Relaxed surfaces of ZrCdTl5Lu (P4mm)

Miller indices refer to the conventional cell with roughly a = 3.3 Å, c = 18.8 Å. A slab's termination, or an adsorbate's site, needn't be the most stable one. Unless it was free, the lattice is the bulk crystal's, which may come from another functional.

A (001) slab (1 Cd, 1 Lu, 5 Tl and 1 Zr atoms, net moment 0.5 μB), relaxed in r2SCAN with the first 4 atoms held:
8
Lattice="3.3515 0 0 0 3.3515 0 0 0 31.0731" pbc="T T F"
Lu 0 0 12.314
Tl 1.676 1.676 14.469
Zr 0 0 16.57
Cd 1.676 1.676 18.543
Tl 0 0 7.634
Tl 1.676 1.676 10.111
Tl 0 0 20.776
Tl 1.676 1.676 23.472

A (001) slab (1 Cd, 1 Lu, 5 Tl and 1 Zr atoms, net moment 0.5 μB), relaxed in r2SCAN with the first 3 atoms held:
8
Lattice="3.3515 0 0 0 3.3515 0 0 0 31.2051" pbc="T T F"
Tl 1.676 1.676 12.893
Lu 0 0 15.115
Tl 1.676 1.676 17.27
Tl 1.676 1.676 7.726
Tl 0 0 10.439
Zr 0 0 19.373
Cd 1.676 1.676 21.321
Tl 0 0 23.595
